Relaxed structures: F-43m GaAs(110) on R-3 CaSnO3(10-14)

2 cells of GaAs(110) on 1 of CaSnO3(10-14), with [001] along [1-210]; the film is strained by +1.9% and −2.6% in the plane and +0.8% along its normal. The learned potential PET-MAD placed the film on the substrate, for up to three pairs of terminations. DFT then relaxed up to 6 Å on each side of the interface, with the rest of the substrate held and the rest of the film rigid, and the same atoms of each slab alone.

The interface (24 As, 14 Ca, 24 Ga, 42 O and 14 Sn atoms), relaxed in r2SCAN+rVV10:
118
Lattice="5.5036 0 0 0 8.1387 0 0 0 57.6" pbc="T T F"
O 3.832 0.21 6.778
O 5.064 5.6 7.403
O 0.91 1.284 7.488
Sn 5.427 7.565 7.748
Ca 5.488 3.33 7.859
Ca 2.918 5.326 8.163
Sn 2.73 0.902 8.3
O 3.362 2.914 8.5
O 1.753 7.175 8.63
O 4.33 8.088 9.396
O 1.128 4.163 9.628
O 2.09 1.298 10.303
O 3.705 5.09 10.355
Sn 2.743 3.206 10.57
Ca 2.737 7.132 10.836
Ca 0.01 0.783 11.102
Sn 0.004 4.688 11.28
O 4.544 2.817 11.489
O 0.659 6.604 11.594
O 1.628 3.708 12.24
O 3.876 7.909 12.621
O 0.962 0.671 13.342
O 4.838 5.008 13.28
Sn 0 6.93 13.571
Ca 0 2.704 13.768
Ca 2.752 4.496 14.07
Sn 2.752 0.269 14.267
O 1.79 6.528 14.497
O 3.418 2.191 14.558
O 4.379 7.429 15.217
O 1.124 3.492 15.598
O 2.086 0.591 16.258
O 3.713 4.393 16.319
Sn 2.752 2.513 16.549
Ca 2.752 6.425 16.745
Ca 0 0.079 17.048
Sn 0 3.991 17.244
O 4.542 2.111 17.474
O 0.666 5.913 17.535
O 1.628 3.012 18.195
O 3.876 7.213 18.576
O 4.838 4.312 19.236
O 0.962 8.114 19.297
Sn 0 6.234 19.527
Ca 0 2.008 19.723
Ca 2.752 3.8 20.026
Sn 2.752 7.713 20.222
O 3.418 1.496 20.513
O 1.79 5.833 20.452
O 4.379 6.734 21.173
O 1.124 2.796 21.554
O 2.102 8.05 22.215
O 3.696 3.704 22.252
Sn 2.758 1.833 22.512
Ca 2.749 5.747 22.768
Ca 0.013 7.547 22.921
Sn 5.503 3.312 23.149
O 0.555 5.272 23.346
O 4.575 1.415 23.383
O 1.689 2.379 24.188
O 3.855 6.663 24.609
O 4.805 3.601 25.076
O 0.995 7.464 25.193
Sn 5.451 5.569 25.33
Ca 0.004 1.296 25.523
O 1.736 5.096 26.04
Ca 2.84 3.246 26.114
Sn 2.676 6.931 26.327
O 3.723 0.591 26.856
O 4.177 5.515 26.985
As 0.686 2.822 28.261
Ga 4.766 0.766 28.488
As 0.964 7.076 28.514
Ga 5.095 5.036 28.579
Ga 2.029 2.863 30.341
As 3.474 4.914 30.428
As 3.477 0.878 30.524
Ga 2.168 6.986 30.584
Ga 4.9 0.895 32.499
As 0.763 2.913 32.455
Ga 4.837 4.898 32.464
As 0.695 6.95 32.508
As 3.482 0.863 34.49
Ga 2.114 2.897 34.49
As 3.482 4.932 34.49
Ga 2.114 6.966 34.49
Ga 4.866 0.862 36.503
As 0.73 2.897 36.503
Ga 4.866 4.931 36.503
As 0.73 6.967 36.503
As 3.482 0.863 38.516
Ga 2.114 2.897 38.516
As 3.482 4.932 38.516
Ga 2.114 6.966 38.516
Ga 4.866 0.862 40.528
As 0.73 2.897 40.528
Ga 4.866 4.931 40.528
As 0.73 6.967 40.528
As 3.482 0.863 42.541
Ga 2.114 2.897 42.541
As 3.482 4.932 42.541
Ga 2.114 6.966 42.541
Ga 4.866 0.862 44.553
As 0.73 2.897 44.553
Ga 4.866 4.931 44.553
As 0.73 6.967 44.553
Ga 2.129 2.897 46.547
Ga 2.129 6.966 46.547
As 3.506 0.863 46.581
As 3.506 4.932 46.581
As 0.727 2.894 48.559
As 0.727 6.964 48.559
Ga 4.853 0.86 48.66
Ga 4.853 4.929 48.66
Ga 2.522 2.893 50.176
Ga 2.522 6.962 50.176
As 3.688 0.857 50.837
As 3.688 4.926 50.837

The strained slab of F-43m GaAs(110) alone (24 As and 24 Ga atoms), relaxed in r2SCAN+rVV10:
48
Lattice="5.5036 0 0 0 8.1387 0 0 0 35.84" pbc="T T F"
As 0.91 2.885 6.6
As 0.911 6.955 6.6
Ga 5.255 0.85 7.271
Ga 5.255 4.92 7.271
Ga 2.077 2.886 8.776
Ga 2.078 6.955 8.776
As 3.458 0.851 8.881
As 3.458 4.921 8.881
Ga 4.862 0.851 10.895
As 0.735 2.886 10.852
Ga 4.863 4.92 10.895
As 0.735 6.955 10.852
As 3.465 0.85 12.886
Ga 2.098 2.884 12.886
As 3.465 4.919 12.886
Ga 2.098 6.953 12.886
Ga 4.85 0.849 14.899
As 0.714 2.884 14.899
Ga 4.85 4.918 14.899
As 0.714 6.954 14.899
As 3.465 0.85 16.911
Ga 2.098 2.884 16.911
As 3.465 4.919 16.911
Ga 2.098 6.953 16.911
Ga 4.85 0.849 18.924
As 0.714 2.884 18.924
Ga 4.85 4.918 18.924
As 0.714 6.954 18.924
As 3.465 0.85 20.936
Ga 2.098 2.884 20.936
As 3.465 4.919 20.936
Ga 2.098 6.953 20.936
Ga 4.85 0.849 22.949
As 0.714 2.884 22.949
Ga 4.85 4.918 22.949
As 0.714 6.954 22.949
Ga 2.113 2.884 24.943
Ga 2.113 6.954 24.943
As 3.49 0.85 24.977
As 3.49 4.919 24.977
As 0.71 2.881 26.954
As 0.71 6.951 26.954
Ga 4.836 0.847 27.056
Ga 4.836 4.916 27.056
Ga 2.506 2.88 28.572
Ga 2.506 6.949 28.572
As 3.671 0.844 29.232
As 3.671 4.913 29.232
